Relaxed structures: Fm-3m Rh2P(110) on P42/mnm IrO2(100)

2 cells of Rh2P(110) on 3 of IrO2(100), with [001] along [01-1]; the film is strained by −0.4% and −0.5% in the plane and +0.5% along its normal. The learned potential PET-MAD placed the film on the substrate, for up to three pairs of terminations. DFT then relaxed up to 6 Å on each side of the interface, with the rest of the substrate held and the rest of the film rigid, and the same atoms of each slab alone.

The interface (18 Ir, 36 O, 12 P and 24 Rh atoms), relaxed in r2SCAN+rVV10:
90
Lattice="3.1588 4.4701 0 -6.3177 4.4701 0 0 0 38.4" pbc="T T F"
O -0.002 1.662 7.044
O -3.161 6.132 7.044
O -0.002 6.132 7.044
Ir -1.583 2.199 8.046
Ir -4.742 6.669 8.046
Ir -1.583 6.669 8.046
O -3.162 3.123 8.895
O -0.003 3.123 8.895
O -3.162 7.593 8.895
O -4.738 5.361 9.444
O -1.579 5.361 9.444
O 1.58 5.361 9.444
Ir 0 0.009 10.288
Ir -3.158 4.479 10.288
Ir 0 4.479 10.288
O -4.738 3.613 11.158
O -1.579 3.613 11.158
O 1.58 3.613 11.158
O 0 1.378 11.678
O -3.159 5.848 11.678
O 0 5.848 11.678
Ir -1.579 2.235 12.545
Ir 1.579 2.235 12.545
Ir -1.579 6.705 12.545
O -3.159 3.09 13.4
O 0 3.09 13.4
O -3.159 7.56 13.4
O -4.738 5.325 13.925
O -1.579 5.325 13.925
O 1.579 5.325 13.925
Ir -3.158 4.465 14.779
Ir 0.002 4.467 14.78
Ir -3.158 8.935 14.782
O -4.737 3.59 15.615
O -1.578 3.595 15.603
O 1.582 3.583 15.611
O 0.006 1.35 16.199
O -3.154 5.811 16.204
O 0 5.82 16.193
Ir -1.58 2.251 17.013
Ir -4.72 6.711 17.034
Ir -1.585 6.713 17.031
O -3.168 3.161 17.789
O 0.007 3.185 17.762
O -3.146 7.656 17.792
O -1.573 5.407 18.501
O -4.712 5.467 18.547
O 1.579 5.487 18.504
Ir 0.042 4.474 19.228
Ir 0.003 0.108 19.326
Ir -3.151 4.459 19.275
O 1.637 3.488 19.882
O -4.816 3.5 20.046
O -1.524 3.374 20.061
Rh -2.227 6.063 21.404
Rh -0.405 1.563 21.527
P -1.374 3.914 21.672
Rh 0.975 3.962 21.719
Rh -3.845 3.826 21.799
P -4.487 6.102 21.836
Rh -2.072 2.805 23.575
Rh -0.584 5.089 23.611
P 1.79 5.053 23.6
Rh -3.68 7.266 23.631
Rh -5.341 5.048 23.694
P -1.336 7.259 23.716
Rh -0.569 1.708 25.603
Rh -3.708 3.923 25.585
P -1.338 3.932 25.576
Rh 1.021 3.945 25.567
P -4.518 6.175 25.602
Rh -2.146 6.155 25.611
Rh -2.137 2.82 27.546
Rh -0.562 5.05 27.546
Rh -5.296 5.055 27.546
P 1.809 5.054 27.539
Rh -3.721 7.285 27.546
P -1.35 7.289 27.539
Rh -0.558 1.703 29.465
Rh -3.717 3.938 29.465
P -1.349 3.937 29.508
Rh 1.018 3.931 29.466
P -4.508 6.172 29.508
Rh -2.141 6.166 29.466
Rh -2.134 2.823 31.389
Rh -5.293 5.058 31.389
Rh -0.556 5.054 31.385
P 1.812 5.055 31.36
Rh -3.715 7.29 31.385
P -1.346 7.29 31.36

The strained slab of Fm-3m Rh2P(110) alone (12 P and 24 Rh atoms), relaxed in r2SCAN+rVV10:
36
Lattice="3.1588 4.4701 0 -6.3177 4.4701 0 0 0 23.04" pbc="T T F"
Rh -0.544 1.678 6.675
Rh -3.702 3.913 6.675
P -1.328 3.921 6.694
Rh 1.047 3.929 6.675
P -4.487 6.156 6.694
Rh -2.111 6.164 6.675
Rh -2.118 2.802 8.602
Rh -5.277 5.037 8.602
Rh -0.538 5.039 8.602
P 1.831 5.038 8.573
Rh -3.697 7.274 8.602
P -1.328 7.273 8.573
Rh -0.543 1.68 10.541
Rh -3.702 3.915 10.541
P -1.329 3.92 10.541
Rh 1.044 3.925 10.54
P -4.488 6.155 10.541
Rh -2.115 6.16 10.54
Rh -2.117 2.804 12.492
Rh -5.276 5.039 12.492
Rh -0.542 5.034 12.492
P 1.829 5.038 12.485
Rh -3.701 7.269 12.492
P -1.33 7.273 12.485
Rh -0.539 1.687 14.411
Rh -3.697 3.922 14.411
Rh 1.037 3.915 14.412
Rh -2.122 6.15 14.412
P -1.33 3.921 14.454
P -4.489 6.156 14.454
Rh -2.114 2.807 16.335
Rh -5.273 5.042 16.335
Rh -0.536 5.038 16.331
P 1.832 5.039 16.306
Rh -3.695 7.274 16.331
P -1.327 7.274 16.306
